Relaxed surfaces of TeSe3Ga4 (Cm)

Miller indices refer to the conventional cell with roughly a = 13.3 Å, b = 7.7 Å, c = 8.5 Å, beta = 105.1°. A slab's termination, or an adsorbate's site, needn't be the most stable one. Unless it was free, the lattice is the bulk crystal's, which may come from another functional.

A (51-2) slab (40 Ga, 30 Se and 10 Te atoms), relaxed in r2SCAN+rVV10 with the first 32 atoms held:
80
Lattice="10.0881 0 0 -0.1187 17.5269 0 0 0 25.7728" pbc="T T F"
Ga 8.628 2.488 10.74
Ga 3.5 11.288 10.688
Te 6.361 14.594 10.996
Ga 4.016 15.785 11.05
Se 1.182 5.718 11.071
Ga 9.158 6.988 11.096
Se 8.913 0.16 11.484
Te 3.618 8.807 11.558
Ga 7.165 5.839 11.891
Ga 2.063 14.588 11.853
Ga 2.701 1.55 12.212
Se 4.819 0.29 12.267
Se 9.813 9.064 12.253
Ga 7.676 10.329 12.253
Se 2.372 12.275 12.643
Se 7.462 3.492 12.661
Ga 0.706 0.447 13.05
Ga 5.715 9.175 13.101
Te 3.567 3.754 13.358
Ga 1.222 4.945 13.411
Se 8.358 12.404 13.433
Ga 6.246 13.675 13.458
Se 6.001 6.846 13.846
Te 0.706 15.493 13.919
Ga 9.357 3.747 14.215
Ga 4.252 12.525 14.253
Se 1.906 6.976 14.628
Ga 9.877 8.236 14.574
Se 6.9 15.75 14.615
Ga 4.764 17.015 14.615
Se 9.666 1.434 15.005
Se 4.549 10.178 15.023
Ga 8.95 1.927 6.542
Ga 3.633 10.752 6.678
Se 0.423 4.145 7.509
Se 5.323 12.99 7.453
Se 5.288 8.783 7.567
Se 0.204 17.433 7.582
Ga 8.796 5.621 8.081
Ga 3.628 14.455 8.125
Te 9.56 8.021 8.516
Se 4.25 16.695 8.629
Te 6.832 2.017 8.803
Ga 6.775 4.536 8.859
Se 1.768 11.025 8.949
Ga 1.635 13.349 8.916
Ga 2.227 0.246 9.124
Ga 7.212 9.043 9.123
Ga 5.532 12.345 9.841
Se 2.77 2.469 9.877
Ga 0.556 3.588 9.914
Ga 5.338 7.86 9.876
Se 7.743 11.251 9.918
Ga 0.232 16.645 9.944
Se 5.171 5.461 10.343
Se -0.003 14.243 10.367
Ga 7.89 7.057 15.381
Ga 2.816 15.789 15.449
Ga 8.367 11.803 15.898
Ga 3.427 3.014 15.955
Se 5.412 1.41 16.11
Te 0.5 10.261 16.166
Se 2.994 13.469 16.182
Te 7.868 4.599 16.26
Ga 1.424 1.814 16.707
Ga 1.971 5.679 16.703
Ga 6.403 10.571 16.72
Ga 6.988 14.486 16.705
Se 9.184 13.76 17.024
Se 4.171 4.981 17.119
Se 7.066 8.223 17.423
Ga 0.083 4.481 17.497
Ga 5.059 13.344 17.502
Se 1.954 16.997 17.463
Ga 9.435 8.471 17.638
Ga 4.299 17.37 17.624
Se 0.24 2.475 18.677
Se 0.64 6.865 18.664
Te 5.109 11.225 18.874
Te 5.724 15.776 18.901

A (13-2) slab (40 Ga, 30 Se and 10 Te atoms), relaxed in r2SCAN+rVV10 with the first 25 atoms held:
80
Lattice="10.0881 0 0 2.7693 18.9157 0 0 0 25.1394" pbc="T T F"
Se 8.333 10.2 10.524
Ga 8.373 7.9 11.409
Ga 4.752 17.313 11.444
Ga 7.159 3.488 11.545
Ga 3.475 12.996 11.507
Se 1.168 4.34 11.615
Se 7.588 13.785 11.626
Se 11.683 14.573 11.719
Te 5.062 5.047 11.839
Ga 7.652 11.478 12.54
Ga 1.233 2.062 12.554
Ga 6.419 7.154 12.644
Te 10.717 8.01 12.596
Ga 2.759 16.574 12.631
Se 6.864 17.399 12.712
Se 4.524 8.719 12.824
Se 10.966 18.194 12.804
Ga 10.602 5.596 13.633
Ga 6.904 15.098 13.597
Ga 9.325 1.279 13.695
Ga 5.69 10.686 13.734
Se 3.35 2.068 13.815
Se 9.788 11.539 13.803
Se 7.445 2.856 13.907
Te 3.594 12.246 14.027
Te 2.651 10.358 6.213
Se 6.517 1.022 6.443
Ga 4.01 7.958 6.577
Se 2.867 18.3 7.087
Se 6.849 8.892 7.157
Ga 10.565 18.316 7.426
Se 5.373 4.421 7.59
Se 2.249 14.216 7.609
Ga 3.212 11.951 8.029
Te 5.863 12.492 8.148
Ga 6.766 2.622 8.228
Se 9.255 3.032 8.316
Ga 3.323 16.41 8.605
Ga 6.956 7.099 8.663
Ga 9.785 0.803 9.178
Ga 6.221 10.08 9.16
Te 9.328 16.81 9.161
Se 3.102 7.451 9.281
Ga 5.004 5.995 9.416
Se 9.221 6.631 9.437
Ga 11.513 15.461 9.545
Se 5.562 16.097 9.453
Te 2.047 0.83 10.339
Ga 4.237 9.305 10.33
Se 2.493 11.131 10.299
Se 6.096 1.608 10.413
Ga 9.097 4.361 10.397
Ga 5.486 13.782 10.365
Ga 10.648 18.841 10.462
Ga 5.629 18.662 14.347
Ga 9.993 9.25 14.749
Ga 8.614 4.871 14.835
Ga 4.929 14.455 14.892
Se 2.861 15.778 15.011
Se 2.475 5.668 15.072
Se 6.664 6.486 15.051
Te 8.988 15.441 15.107
Ga 2.021 3.37 15.392
Ga 7.783 8.538 15.483
Ga 3.76 17.949 15.564
Ga 9.256 12.963 15.772
Ga 1.958 11.363 16.045
Se 1.808 9.091 16.215
Se 5.974 10.041 16.172
Te 9.025 0.405 16.318
Ga 7.05 12.233 16.515
Ga 10.296 2.65 16.704
Se 6.011 17.92 16.757
Ga 4.599 1.361 16.947
Se 8.918 4.52 17.212
Se 5.396 13.799 17.198
Se 11.122 13.021 17.299
Ga 1.413 5.789 17.711
Ga 7.468 15.776 17.727
Te 2.456 2.874 18.153

A (310) slab (24 Ga, 18 Se and 6 Te atoms), relaxed in r2SCAN+rVV10 with the first 16 atoms held:
48
Lattice="8.4933 0 0 1.7151 13.1666 0 0 0 24.7614" pbc="T T F"
Te 4.284 3.897 10.864
Se 5.368 10.442 10.919
Ga 5.902 5.951 11.167
Ga 6.745 12.498 11.18
Ga 8.248 5.598 11.688
Ga 9.089 12.177 11.755
Se 0.531 3.276 11.977
Se 1.407 9.86 11.972
Se 3.653 0.634 12.792
Se 4.539 7.215 12.784
Ga 5.902 9.255 13.01
Ga 5.015 2.666 13.07
Ga 7.369 2.375 13.592
Ga 8.248 8.997 13.584
Se 8.185 0.044 13.84
Te 9.27 6.594 13.897
Te 6.026 10.229 6.914
Se 5.329 3.73 7.096
Ga 7.489 12.001 7.884
Ga 6.566 5.46 7.985
Se 1.473 3.155 8.213
Se 2.293 9.521 8.224
Ga 9.83 11.601 8.443
Ga 8.929 5.185 8.502
Se 4.51 0.538 9.024
Se 5.259 7.172 9.072
Ga 5.907 2.592 9.169
Ga 6.722 9.164 9.234
Ga 8.275 2.347 9.76
Ga 9.087 8.84 9.803
Te 2.559 13.107 10.146
Se 1.496 6.554 10.153
Se 3.593 4.025 14.623
Te 4.241 10.653 14.623
Ga 5.036 6.012 14.959
Ga 5.871 12.717 14.998
Ga 8.233 12.342 15.535
Ga 7.388 5.681 15.573
Se 8.303 3.38 15.708
Se 9.082 10.009 15.718
Ga 4.281 2.432 16.277
Ga 5.061 8.878 16.305
Se 2.711 0.773 16.511
Se 3.579 7.137 16.546
Ga 7.432 8.606 16.794
Ga 6.625 2.116 16.87
Se 8.209 6.619 17.664
Te 9.158 13.146 17.873
